Relaxed crystal structures

MgZn2BeS4 (I-42m), relaxed in r2SCAN+rVV10:
{"group": "I-42m", "cell": {"a": 5.362, "c": 10.384}, "sites": [["Mg", "2a", 0, 0, 0], ["Be", "2b", 0, 0, 0.5], ["Zn", "4d", 0, 0.5, 0.25], ["S", "8i", 0.2744, 0.2744, 0.1209]]}

MgZn2BeS4 (I-42m), relaxed in r2SCANh:
{"group": "I-42m", "cell": {"a": 5.376, "c": 10.423}, "sites": [["Mg", "2a", 0, 0, 0], ["Be", "2b", 0, 0, 0.5], ["Zn", "4d", 0, 0.5, 0.25], ["S", "8i", 0.2743, 0.2743, 0.1207]]}

MgBe4S5 (I-4), relaxed in r2SCAN+rVV10:
{"group": "I-4", "cell": {"a": 7.906, "c": 5.042}, "sites": [["Mg", "2a", 0, 0, 0], ["Be", "8g", 0.194, 0.4013, 0.003], ["S", "8g", 0.1113, 0.2175, 0.2806], ["S", "2d", 0, 0.5, 0.75]]}

MgBe3S4 (Pmn21), relaxed in r2SCAN+rVV10:
{"group": "Pmn2_1", "cell": {"a": 7.169, "b": 6.184, "c": 5.839}, "sites": [["Mg", "2a", 0, 0.837, 0], ["Be", "2a", 0, 0.1812, 0.503], ["Be", "4b", 0.2509, 0.338, 0.0029], ["S", "2a", 0, 0.844, 0.4157], ["S", "2a", 0, 0.2054, 0.8654], ["S", "4b", 0.2277, 0.3486, 0.3647]]}

MgZnBe2S4 (I-4), relaxed in r2SCAN+rVV10:
{"group": "I-4", "cell": {"a": 5.238, "c": 10.107}, "sites": [["Be", "2a", 0, 0, 0], ["Mg", "2b", 0, 0, 0.5], ["Be", "2c", 0, 0.5, 0.25], ["Zn", "2d", 0, 0.5, 0.75], ["S", "8g", 0.2086, 0.243, 0.1279]]}

MgZn4S5 (Cmc21), relaxed in r2SCAN+rVV10:
{"group": "Cmc2_1", "cell": {"a": 19.206, "b": 6.638, "c": 6.265}, "sites": [["Mg", "4a", 0, 0.33, 0], ["Zn", "8b", 0.2022, 0.3331, 0.0014], ["Zn", "8b", 0.3973, 0.3353, 0.0017], ["S", "4a", 0, 0.3194, 0.3882], ["S", "8b", 0.2001, 0.3364, 0.3743], ["S", "8b", 0.3952, 0.3365, 0.3733]]}

MgZn4S5 (Imm2), relaxed in r2SCAN+rVV10:
{"group": "Imm2", "cell": {"a": 3.831, "b": 19.199, "c": 5.424}, "sites": [["Mg", "2a", 0, 0, 0], ["Zn", "4d", 0, 0.2018, 0.0019], ["Zn", "4d", 0, 0.3975, 0.0004], ["S", "4d", 0, 0.1041, 0.2554], ["S", "4d", 0, 0.2998, 0.2552], ["S", "2b", 0, 0.5, 0.2306]]}
